Relaxed structures: FrAg3S2

In FrAg3S2, every Ag atom was replaced by Li, Na or Au. Each began in the structure of FrAg3S2, and the atoms and the lattice relaxed within its symmetry.

FrAg3S2 (P-3m1), relaxed in LDA+SOC (VASP):
{"group": "P-3m1", "cell": {"a": 5.755, "c": 5.948}, "sites": [["Ag", "3f", 0, 0.5, 0.5], ["Fr", "1a", 0, 0, 0], ["S", "2d", "1/3", "2/3", 0.2227]]}

FrAg3S2 (P-3m1), relaxed in r2SCAN+SOC (our DFT code):
{"group": "P-3m1", "cell": {"a": 5.926, "c": 6.382}, "sites": [["Ag", "3f", 0, 0.5, 0.5], ["Fr", "1a", 0, 0, 0], ["S", "2d", "1/3", "2/3", 0.2398]]}

FrAg3S2 (P-3m1), relaxed in SCAN+rVV10 (VASP):
{"group": "P-3m1", "cell": {"a": 5.898, "c": 6.023}, "sites": [["Ag", "3f", 0, 0.5, 0.5], ["Fr", "1a", 0, 0, 0], ["S", "2d", "1/3", "2/3", 0.2271]]}

FrLi3S2 (P-3m1), relaxed in PBEsol (our DFT code):
{"group": "P-3m1", "cell": {"a": 5.869, "c": 6.476}, "sites": [["Fr", "1a", 0, 0, 0], ["Li", "3f", 0, 0.5, 0.5], ["S", "2d", "1/3", "2/3", 0.2777]]}

FrLi3S2 (P-3m1), relaxed in r2SCAN+SOC (our DFT code):
{"group": "P-3m1", "cell": {"a": 5.96, "c": 6.545}, "sites": [["Fr", "1a", 0, 0, 0], ["Li", "3f", 0, 0.5, 0.5], ["S", "2d", "1/3", "2/3", 0.2836]]}

FrLi3S2 (P-3m1), relaxed in SCAN+rVV10 (VASP):
{"group": "P-3m1", "cell": {"a": 5.952, "c": 6.222}, "sites": [["Fr", "1a", 0, 0, 0], ["Li", "3f", 0, 0.5, 0.5], ["S", "2d", "1/3", "2/3", 0.2735]]}

FrAu3S2 (P-3m1), relaxed in PBEsol (our DFT code):
{"group": "P-3m1", "cell": {"a": 6.177, "c": 5.331}, "sites": [["Au", "3f", 0, 0.5, 0.5], ["Fr", "1a", 0, 0, 0], ["S", "2d", "1/3", "2/3", 0.2222]]}

FrAu3S2 (P-3m1), relaxed in LDA+SOC (VASP):
{"group": "P-3m1", "cell": {"a": 6.029, "c": 5.097}, "sites": [["Au", "3f", 0, 0.5, 0.5], ["Fr", "1a", 0, 0, 0], ["S", "2d", "1/3", "2/3", 0.2017]]}

FrAu3S2 (P-3m1), relaxed in r2SCAN+SOC (our DFT code):
{"group": "P-3m1", "cell": {"a": 6.354, "c": 5.262}, "sites": [["Au", "3f", 0, 0.5, 0.5], ["Fr", "1a", 0, 0, 0], ["S", "2d", "1/3", "2/3", 0.23]]}

FrAu3S2 (P-3m1), relaxed in SCAN+rVV10 (VASP):
{"group": "P-3m1", "cell": {"a": 6.339, "c": 4.944}, "sites": [["Au", "3f", 0, 0.5, 0.5], ["Fr", "1a", 0, 0, 0], ["S", "2d", "1/3", "2/3", 0.2191]]}

FrAu3S2 (P-3m1), held on the lattice of FrAg3S2, relaxed in r2SCAN (our DFT code):
{"group": "P-3m1", "cell": {"a": 5.934, "c": 6.383}, "sites": [["Au", "3f", 0, 0.5, 0.5], ["Fr", "1a", 0, 0, 0], ["S", "2d", "1/3", "2/3", 0.2487]]}

FrAu3S2 (P-3m1), held on the lattice of FrAg3S2, relaxed in PBEsol (our DFT code):
{"group": "P-3m1", "cell": {"a": 5.839, "c": 6.321}, "sites": [["Au", "3f", 0, 0.5, 0.5], ["Fr", "1a", 0, 0, 0], ["S", "2d", "1/3", "2/3", 0.2438]]}

FrAu3S2 (P-3m1), held on the lattice of FrAg3S2, relaxed in r2SCAN+SOC (our DFT code):
{"group": "P-3m1", "cell": {"a": 5.927, "c": 6.378}, "sites": [["Au", "3f", 0, 0.5, 0.5], ["Fr", "1a", 0, 0, 0], ["S", "2d", "1/3", "2/3", 0.2492]]}

FrAu3S2 (P-3m1), held on the lattice of FrAg3S2, relaxed in SCAN+rVV10 (VASP):
{"group": "P-3m1", "cell": {"a": 5.896, "c": 6.026}, "sites": [["Au", "3f", 0, 0.5, 0.5], ["Fr", "1a", 0, 0, 0], ["S", "2d", "1/3", "2/3", 0.239]]}
